Relaxed structures: P-62m TaN(10-10) on P-3m1 Ba5Nb4O15(0001)

2 cells of TaN(10-10) on 1 of Ba5Nb4O15(0001), with [0001] along [11-20]; the film is strained by −0.4% and −3.5% in the plane and +1.8% along its normal. The learned potential PET-MAD placed the film on the substrate, for up to three pairs of terminations. DFT then relaxed up to 6 Å on each side of the interface, with the rest of the substrate held and the rest of the film rigid, and the same atoms of each slab alone.

The interface (10 Ba, 18 N, 8 Nb, 30 O and 18 Ta atoms), relaxed in r2SCAN+rVV10:
84
Lattice="5.789 0 0 -2.8945 5.0134 0 0 0 50.4" pbc="T T F"
Ba 0.001 3.347 7.459
O 1.411 0.825 7.715
O 4.366 0.81 7.718
O 2.9 3.378 7.719
Nb 0 0.001 8.533
Ba 2.894 1.672 9.774
O -0.001 1.716 10.028
O -1.408 4.158 10.026
O 1.41 4.155 10.029
Nb 0 3.344 11.073
Ba 0 0 12.305
O 2.894 0 12.305
O -1.447 2.507 12.305
O 1.447 2.507 12.305
Nb 2.894 1.671 13.543
O 1.469 0.848 14.566
O 4.32 0.848 14.566
O 2.894 3.317 14.566
Ba 0 3.342 14.761
Nb 0 0 16.038
O 0 1.647 16.865
O -1.469 4.19 16.865
O 1.468 4.19 16.865
Ba 2.894 1.671 17.343
Ba 0 3.342 19.019
O 1.426 0.823 19.497
O 4.363 0.823 19.497
O 2.894 3.367 19.497
Nb 0 0 20.324
Ba 2.894 1.671 21.601
O 0 1.696 21.796
O -1.426 4.165 21.796
O 1.426 4.165 21.796
Nb 0 3.342 22.819
Ba 0 0 24.057
O 2.894 0 24.057
O -1.447 2.507 24.057
O 1.447 2.507 24.057
Nb 2.895 1.664 25.221
O 1.464 0.751 26.347
O 4.321 0.75 26.34
O 2.892 3.263 26.409
Ba -0.001 3.384 26.467
Nb 0.001 0.123 27.656
O -0.011 1.739 28.412
Ba 2.893 1.673 28.746
O -1.549 4.312 28.919
O 1.545 4.312 28.92
Ta -1.431 4.069 30.882
Ta 1.424 4.069 30.88
N 1.454 2.129 30.999
N 4.326 2.13 31
Ta -0.003 1.627 32.384
Ta 2.891 1.618 32.413
N 1.436 0.052 32.684
N 4.344 0.052 32.684
N -1.449 2.573 33.714
N 1.44 2.572 33.713
Ta -0.004 4.106 33.966
Ta 2.89 4.108 33.967
Ta 1.442 1.621 35.493
Ta 4.338 1.621 35.493
N -1.452 4.631 35.486
N 1.442 4.631 35.486
Ta -0.007 4.125 36.999
Ta 2.888 4.125 36.999
N -1.447 2.576 37.287
N 1.447 2.576 37.287
N 1.447 0.069 38.248
N 4.342 0.069 38.248
Ta -0.001 1.611 38.545
Ta 2.893 1.611 38.545
Ta -1.447 4.136 40.042
Ta 1.448 4.136 40.042
N 1.448 2.122 40.079
N 4.343 2.122 40.079
Ta 0 1.548 41.593
Ta 2.895 1.548 41.593
N -1.446 5.009 41.931
N 1.449 5.009 41.931
N 1.449 2.448 42.914
N 4.343 2.448 42.914
Ta -0.002 3.89 42.918
Ta 2.893 3.89 42.918

The strained slab of P-62m TaN(10-10) alone (18 N and 18 Ta atoms), relaxed in r2SCAN+rVV10:
36
Lattice="5.789 0 0 -2.8945 5.0134 0 0 0 25.6" pbc="T T F"
Ta -1.454 4.084 6.84
Ta 1.441 4.083 6.841
N 1.442 2.17 6.914
N 4.337 2.171 6.914
Ta -0.003 1.644 8.304
Ta 2.891 1.644 8.304
N 1.444 0.039 8.586
N 4.339 0.039 8.586
N -1.451 2.57 9.632
N 1.444 2.57 9.632
Ta -0.004 4.107 9.885
Ta 2.89 4.107 9.885
Ta 1.445 1.62 11.409
Ta 4.339 1.62 11.409
N -1.451 4.63 11.396
N 1.443 4.63 11.396
Ta -0.006 4.125 12.912
Ta 2.889 4.125 12.912
N -1.446 2.576 13.2
N 1.448 2.576 13.2
N 1.449 0.069 14.161
N 4.343 0.069 14.161
Ta 0 1.611 14.458
Ta 2.895 1.611 14.458
N 1.449 2.123 15.991
N 4.344 2.123 15.991
Ta -1.445 4.136 15.955
Ta 1.449 4.136 15.955
Ta 0.002 1.548 17.505
Ta 2.896 1.548 17.505
N -1.444 5.01 17.844
N 1.45 5.01 17.844
N 1.45 2.448 18.827
N 4.345 2.448 18.827
Ta -0.001 3.89 18.831
Ta 2.894 3.89 18.831

The interface (10 Ba, 18 N, 8 Nb, 30 O and 18 Ta atoms), relaxed in r2SCAN+rVV10:
84
Lattice="5.789 0 0 -2.8945 5.0134 0 0 0 50.4" pbc="T T F"
Ba 0.001 3.347 7.386
O 1.411 0.825 7.642
O 4.366 0.81 7.645
O 2.9 3.378 7.646
Nb 0 0.001 8.46
Ba 2.894 1.672 9.702
O -0.001 1.716 9.955
O -1.408 4.158 9.954
O 1.41 4.155 9.956
Nb 0 3.344 11
Ba 0 0 12.232
O 2.894 0 12.232
O -1.447 2.507 12.232
O 1.447 2.507 12.232
Nb 2.894 1.671 13.47
O 1.469 0.848 14.493
O 4.32 0.848 14.493
O 2.894 3.317 14.493
Ba 0 3.342 14.688
Nb 0 0 15.965
O 0 1.647 16.792
O -1.469 4.19 16.792
O 1.468 4.19 16.792
Ba 2.894 1.671 17.27
Ba 0 3.342 18.946
O 1.426 0.823 19.424
O 4.363 0.823 19.424
O 2.894 3.367 19.424
Nb 0 0 20.251
Ba 2.894 1.671 21.528
O 0 1.696 21.723
O -1.426 4.165 21.723
O 1.426 4.165 21.723
Nb 0 3.342 22.746
Ba 0 0 23.985
O 2.894 0 23.985
O -1.447 2.507 23.985
O 1.447 2.507 23.985
Nb 2.893 1.649 25.137
O 1.461 0.756 26.279
O 4.318 0.754 26.273
O 2.892 3.268 26.378
Ba -0.003 3.366 26.379
Nb -0.001 0.107 27.555
O -0.014 1.726 28.358
Ba 2.889 1.666 28.623
O -1.553 4.326 28.895
O 1.542 4.329 28.898
Ta -1.427 4.113 30.837
Ta 1.415 4.114 30.836
N -0.006 2.648 31.101
N 2.888 2.643 31.071
N -0.006 0.145 31.956
N 2.889 0.167 31.986
Ta 1.438 1.679 32.353
Ta 4.34 1.68 32.354
N -0.005 2.192 33.848
N 2.889 2.197 33.847
Ta -0.005 4.2 33.807
Ta 2.889 4.201 33.794
Ta 1.442 1.67 35.354
Ta 4.336 1.67 35.354
N -0.007 0.129 35.614
N 2.887 0.13 35.618
N -0.003 2.638 36.593
N 2.892 2.638 36.593
Ta -1.457 4.186 36.881
Ta 1.438 4.186 36.881
Ta -0.006 1.693 38.394
Ta 2.888 1.693 38.394
N -0.007 4.712 38.407
N 2.888 4.712 38.407
Ta -1.452 4.167 39.921
Ta 1.442 4.167 39.921
N -0.004 2.618 40.179
N 2.89 2.618 40.179
N -0.004 0.086 41.253
N 2.891 0.086 41.253
Ta 1.443 1.707 41.495
Ta 4.337 1.707 41.495
N -0.004 2.315 42.875
N 2.891 2.315 42.875
Ta -0.001 4.195 43.025
Ta 2.893 4.195 43.025

The strained slab of P-62m TaN(10-10) alone (18 N and 18 Ta atoms), relaxed in r2SCAN+rVV10:
36
Lattice="5.789 0 0 -2.8945 5.0134 0 0 0 25.6" pbc="T T F"
Ta -1.451 4.176 6.731
Ta 1.443 4.176 6.731
N -0.002 2.739 6.871
N 2.893 2.739 6.871
N -0.003 0.267 7.776
N 2.892 0.267 7.776
Ta 1.446 1.777 8.147
Ta 4.34 1.777 8.147
N -0.003 2.309 9.649
N 2.892 2.309 9.649
Ta -0.002 4.317 9.611
Ta 2.892 4.317 9.611
Ta 1.444 1.784 11.157
Ta 4.339 1.784 11.157
N -0.004 0.243 11.422
N 2.89 0.243 11.422
N 0 2.75 12.4
N 2.894 2.75 12.4
Ta -1.454 4.298 12.688
Ta 1.44 4.298 12.688
Ta -0.004 1.805 14.201
Ta 2.891 1.805 14.201
N -0.004 4.825 14.214
N 2.89 4.825 14.214
Ta -1.45 4.279 15.729
Ta 1.445 4.279 15.729
N -0.001 2.73 15.987
N 2.893 2.73 15.987
N -0.001 0.198 17.06
N 2.893 0.198 17.06
Ta 1.445 1.819 17.302
Ta 4.34 1.819 17.302
N -0.001 2.428 18.682
N 2.893 2.428 18.682
Ta 0.001 4.307 18.832
Ta 2.896 4.307 18.832

The interface (10 Ba, 18 N, 8 Nb, 30 O and 18 Ta atoms), relaxed in r2SCAN+rVV10:
84
Lattice="5.789 0 0 -2.8945 5.0134 0 0 0 50.4" pbc="T T F"
Ba 0.001 3.347 7.178
O 1.411 0.825 7.434
O 4.366 0.81 7.437
O 2.9 3.378 7.438
Nb 0 0.001 8.252
Ba 2.894 1.672 9.494
O -0.001 1.716 9.747
O -1.408 4.158 9.746
O 1.41 4.155 9.748
Nb 0 3.344 10.792
Ba 0 0 12.024
O 2.894 0 12.024
O -1.447 2.507 12.024
O 1.447 2.507 12.024
Nb 2.894 1.671 13.262
O 1.469 0.848 14.286
O 4.32 0.848 14.286
O 2.894 3.317 14.286
Ba 0 3.342 14.48
Nb 0 0 15.757
O 0 1.647 16.584
O -1.469 4.19 16.584
O 1.468 4.19 16.584
Ba 2.894 1.671 17.062
Ba 0 3.342 18.738
O 1.426 0.823 19.216
O 4.363 0.823 19.216
O 2.894 3.367 19.216
Nb 0 0 20.043
Ba 2.894 1.671 21.32
O 0 1.696 21.515
O -1.426 4.165 21.515
O 1.426 4.165 21.515
Nb 0 3.342 22.538
Ba 0 0 23.777
O 2.894 0 23.777
O -1.447 2.507 23.777
O 1.447 2.507 23.777
Nb 2.896 1.654 24.944
O 1.47 0.741 26.069
O 4.315 0.74 26.059
Ba 0.001 3.383 26.127
O 2.892 3.273 26.16
Nb 0.003 0.126 27.402
O -0.018 1.79 28.054
Ba 2.893 1.657 28.387
O -1.561 4.449 28.771
O 1.559 4.448 28.773
N 0.005 2.679 30.565
N 2.899 2.718 30.62
Ta -1.413 4.071 30.721
Ta 1.424 4.073 30.718
N 2.901 4.702 32.236
Ta 0.004 1.692 32.272
Ta 2.899 1.684 32.296
N 0.006 4.686 32.27
Ta -1.442 4.199 33.783
Ta 1.453 4.199 33.783
N 0.004 2.658 34.078
N 2.898 2.662 34.086
N 0.005 0.156 35.043
N 2.9 0.153 35.045
Ta 1.45 1.69 35.327
Ta 4.345 1.69 35.327
N -0.002 2.204 36.836
N 2.893 2.204 36.836
Ta 0.011 4.202 36.836
Ta 2.906 4.202 36.836
Ta 1.451 1.672 38.368
Ta 4.346 1.672 38.368
N 0.007 0.128 38.628
N 2.901 0.128 38.628
N 0.005 2.619 39.657
N 2.9 2.619 39.657
Ta -1.441 4.177 39.872
Ta 1.454 4.177 39.872
N 0.007 4.727 41.371
N 2.902 4.727 41.371
Ta 0.004 1.715 41.503
Ta 2.898 1.715 41.503
Ta -1.444 4.042 42.789
Ta 1.45 4.042 42.789
N 0.008 2.766 43.217
N 2.902 2.766 43.217

The strained slab of P-62m TaN(10-10) alone (18 N and 18 Ta atoms), relaxed in r2SCAN+rVV10:
36
Lattice="5.789 0 0 -2.8945 5.0134 0 0 0 25.92" pbc="T T F"
N 0.008 3.031 6.488
N 2.903 3.031 6.488
Ta -1.437 4.183 7.039
Ta 1.457 4.183 7.039
Ta 0.011 1.854 8.266
Ta 2.905 1.854 8.266
N 0.009 4.878 8.478
N 2.904 4.878 8.478
Ta -1.438 4.309 9.938
Ta 1.457 4.309 9.938
N 0.008 2.727 10.131
N 2.903 2.727 10.131
N 0.01 0.261 11.178
N 2.905 0.261 11.178
Ta 1.455 1.793 11.436
Ta 4.349 1.793 11.436
N 0.003 2.309 12.956
N 2.897 2.309 12.956
Ta 0.016 4.307 12.955
Ta 2.91 4.307 12.955
Ta 1.456 1.777 14.488
Ta 4.35 1.777 14.488
N 0.011 0.232 14.747
N 2.906 0.232 14.747
N 0.01 2.724 15.777
N 2.904 2.724 15.777
Ta -1.436 4.282 15.991
Ta 1.458 4.282 15.991
N 0.012 4.831 17.49
N 2.906 4.831 17.49
Ta 0.008 1.82 17.622
Ta 2.902 1.82 17.622
Ta -1.44 4.146 18.908
Ta 1.455 4.146 18.908
N 0.012 2.871 19.336
N 2.906 2.871 19.336
